Relaxed structures from a DFT study of Rh (Fm-3m); in uniaxial strain normal to (100)

They can include metastable forms, forms that only their symmetry keeps from distorting, and reference structures, such as a clean host or a free molecule. Many lattices were held, and may come from another functional.

The crystal (Rh), relaxed in r2SCAN with its uniaxial tensile strain held at 1.2% and no other strain:
{"group": "I4/mmm", "cell": {"a": 2.687, "c": 3.846}, "sites": [["Rh", "2a", 0, 0, 0]]}

The crystal (Rh), relaxed in r2SCAN with its uniaxial tensile strain held at 3% and no other strain:
{"group": "I4/mmm", "cell": {"a": 2.687, "c": 3.914}, "sites": [["Rh", "2a", 0, 0, 0]]}

The crystal (Rh), relaxed in r2SCAN with its uniaxial tensile strain held at 6% and no other strain:
{"group": "I4/mmm", "cell": {"a": 2.687, "c": 4.028}, "sites": [["Rh", "2a", 0, 0, 0]]}

The crystal (Rh), relaxed in r2SCAN with its uniaxial tensile strain held at 9% and no other strain:
{"group": "I4/mmm", "cell": {"a": 2.687, "c": 4.142}, "sites": [["Rh", "2a", 0, 0, 0]]}

The crystal (Rh), relaxed in r2SCAN with its uniaxial tensile strain held at 12% and no other strain:
{"group": "I4/mmm", "cell": {"a": 2.687, "c": 4.256}, "sites": [["Rh", "2a", 0, 0, 0]]}

The crystal (Rh), relaxed in r2SCAN with its uniaxial tensile strain held at 15% and no other strain:
{"group": "I4/mmm", "cell": {"a": 2.687, "c": 4.37}, "sites": [["Rh", "2a", 0, 0, 0]]}

The crystal (Rh), relaxed in r2SCAN with its uniaxial tensile strain held at 18% and no other strain:
{"group": "I4/mmm", "cell": {"a": 2.687, "c": 4.484}, "sites": [["Rh", "2a", 0, 0, 0]]}

The crystal (Rh), relaxed in r2SCAN with its uniaxial tensile strain held at 21% and no other strain:
{"group": "I4/mmm", "cell": {"a": 2.687, "c": 4.598}, "sites": [["Rh", "2a", 0, 0, 0]]}

The crystal (Rh), relaxed in r2SCAN with its uniaxial tensile strain held at 24% and no other strain:
{"group": "I4/mmm", "cell": {"a": 2.687, "c": 4.712}, "sites": [["Rh", "2a", 0, 0, 0]]}

The crystal (Rh), relaxed in r2SCAN with its uniaxial tensile strain held at 27% and no other strain:
{"group": "I4/mmm", "cell": {"a": 2.687, "c": 4.826}, "sites": [["Rh", "2a", 0, 0, 0]]}

The crystal (Rh), relaxed in r2SCAN with its uniaxial tensile strain held at 30% and no other strain:
{"group": "I4/mmm", "cell": {"a": 2.687, "c": 4.94}, "sites": [["Rh", "2a", 0, 0, 0]]}

The crystal (Rh), relaxed in PBEsol with its uniaxial tensile strain held at 1.2% and no other strain:
{"group": "I4/mmm", "cell": {"a": 2.673, "c": 3.826}, "sites": [["Rh", "2a", 0, 0, 0]]}

The crystal (Rh), relaxed in PBEsol with its uniaxial tensile strain held at 3% and no other strain:
{"group": "I4/mmm", "cell": {"a": 2.673, "c": 3.894}, "sites": [["Rh", "2a", 0, 0, 0]]}

The crystal (Rh), relaxed in PBEsol with its uniaxial tensile strain held at 6% and no other strain:
{"group": "I4/mmm", "cell": {"a": 2.673, "c": 4.007}, "sites": [["Rh", "2a", 0, 0, 0]]}

The crystal (Rh), relaxed in PBEsol with its uniaxial tensile strain held at 9% and no other strain:
{"group": "I4/mmm", "cell": {"a": 2.673, "c": 4.12}, "sites": [["Rh", "2a", 0, 0, 0]]}

The crystal (Rh), relaxed in PBEsol with its uniaxial tensile strain held at 12% and no other strain:
{"group": "I4/mmm", "cell": {"a": 2.673, "c": 4.234}, "sites": [["Rh", "2a", 0, 0, 0]]}

The crystal (Rh), relaxed in PBEsol with its uniaxial tensile strain held at 15% and no other strain:
{"group": "I4/mmm", "cell": {"a": 2.673, "c": 4.347}, "sites": [["Rh", "2a", 0, 0, 0]]}

The crystal (Rh), relaxed in PBEsol with its uniaxial tensile strain held at 18% and no other strain:
{"group": "I4/mmm", "cell": {"a": 2.673, "c": 4.461}, "sites": [["Rh", "2a", 0, 0, 0]]}

The crystal (Rh), relaxed in PBEsol with its uniaxial tensile strain held at 21% and no other strain:
{"group": "I4/mmm", "cell": {"a": 2.673, "c": 4.574}, "sites": [["Rh", "2a", 0, 0, 0]]}

The crystal (Rh), relaxed in PBEsol with its uniaxial tensile strain held at 24% and no other strain:
{"group": "I4/mmm", "cell": {"a": 2.673, "c": 4.688}, "sites": [["Rh", "2a", 0, 0, 0]]}

The crystal (Rh), relaxed in PBEsol with its uniaxial tensile strain held at 27% and no other strain:
{"group": "I4/mmm", "cell": {"a": 2.673, "c": 4.801}, "sites": [["Rh", "2a", 0, 0, 0]]}

The crystal (Rh), relaxed in PBEsol with its uniaxial tensile strain held at 30% and no other strain:
{"group": "I4/mmm", "cell": {"a": 2.673, "c": 4.914}, "sites": [["Rh", "2a", 0, 0, 0]]}

The crystal (Rh), relaxed in PBEsol with its uniaxial tensile strain held at 33% and no other strain:
{"group": "I4/mmm", "cell": {"a": 2.673, "c": 5.028}, "sites": [["Rh", "2a", 0, 0, 0]]}

The crystal (Rh), relaxed in RPBE with its uniaxial tensile strain held at 1.2% and no other strain:
{"group": "I4/mmm", "cell": {"a": 2.725, "c": 3.9}, "sites": [["Rh", "2a", 0, 0, 0]]}

The crystal (Rh), relaxed in RPBE with its uniaxial tensile strain held at 3% and no other strain:
{"group": "I4/mmm", "cell": {"a": 2.725, "c": 3.969}, "sites": [["Rh", "2a", 0, 0, 0]]}

The crystal (Rh), relaxed in RPBE with its uniaxial tensile strain held at 6% and no other strain:
{"group": "I4/mmm", "cell": {"a": 2.725, "c": 4.085}, "sites": [["Rh", "2a", 0, 0, 0]]}

The crystal (Rh), relaxed in RPBE with its uniaxial tensile strain held at 9% and no other strain:
{"group": "I4/mmm", "cell": {"a": 2.725, "c": 4.2}, "sites": [["Rh", "2a", 0, 0, 0]]}

The crystal (Rh), relaxed in RPBE with its uniaxial tensile strain held at 12% and no other strain:
{"group": "I4/mmm", "cell": {"a": 2.725, "c": 4.316}, "sites": [["Rh", "2a", 0, 0, 0]]}

The crystal (Rh), relaxed in RPBE with its uniaxial tensile strain held at 15% and no other strain:
{"group": "I4/mmm", "cell": {"a": 2.725, "c": 4.431}, "sites": [["Rh", "2a", 0, 0, 0]]}

The crystal (Rh), relaxed in RPBE with its uniaxial tensile strain held at 18% and no other strain:
{"group": "I4/mmm", "cell": {"a": 2.725, "c": 4.547}, "sites": [["Rh", "2a", 0, 0, 0]]}

The crystal (Rh), relaxed in RPBE with its uniaxial tensile strain held at 21% and no other strain:
{"group": "I4/mmm", "cell": {"a": 2.725, "c": 4.663}, "sites": [["Rh", "2a", 0, 0, 0]]}

The crystal (Rh), relaxed in RPBE with its uniaxial tensile strain held at 24% and no other strain:
{"group": "I4/mmm", "cell": {"a": 2.725, "c": 4.778}, "sites": [["Rh", "2a", 0, 0, 0]]}

The crystal (Rh), relaxed in RPBE with its uniaxial tensile strain held at 27% and no other strain:
{"group": "I4/mmm", "cell": {"a": 2.725, "c": 4.894}, "sites": [["Rh", "2a", 0, 0, 0]]}

The crystal (Rh), relaxed in RPBE with its uniaxial tensile strain held at 30% and no other strain:
{"group": "I4/mmm", "cell": {"a": 2.725, "c": 5.009}, "sites": [["Rh", "2a", 0, 0, 0]]}

The crystal (Rh), relaxed in RPBE with its uniaxial tensile strain held at 33% and no other strain:
{"group": "I4/mmm", "cell": {"a": 2.725, "c": 5.125}, "sites": [["Rh", "2a", 0, 0, 0]]}
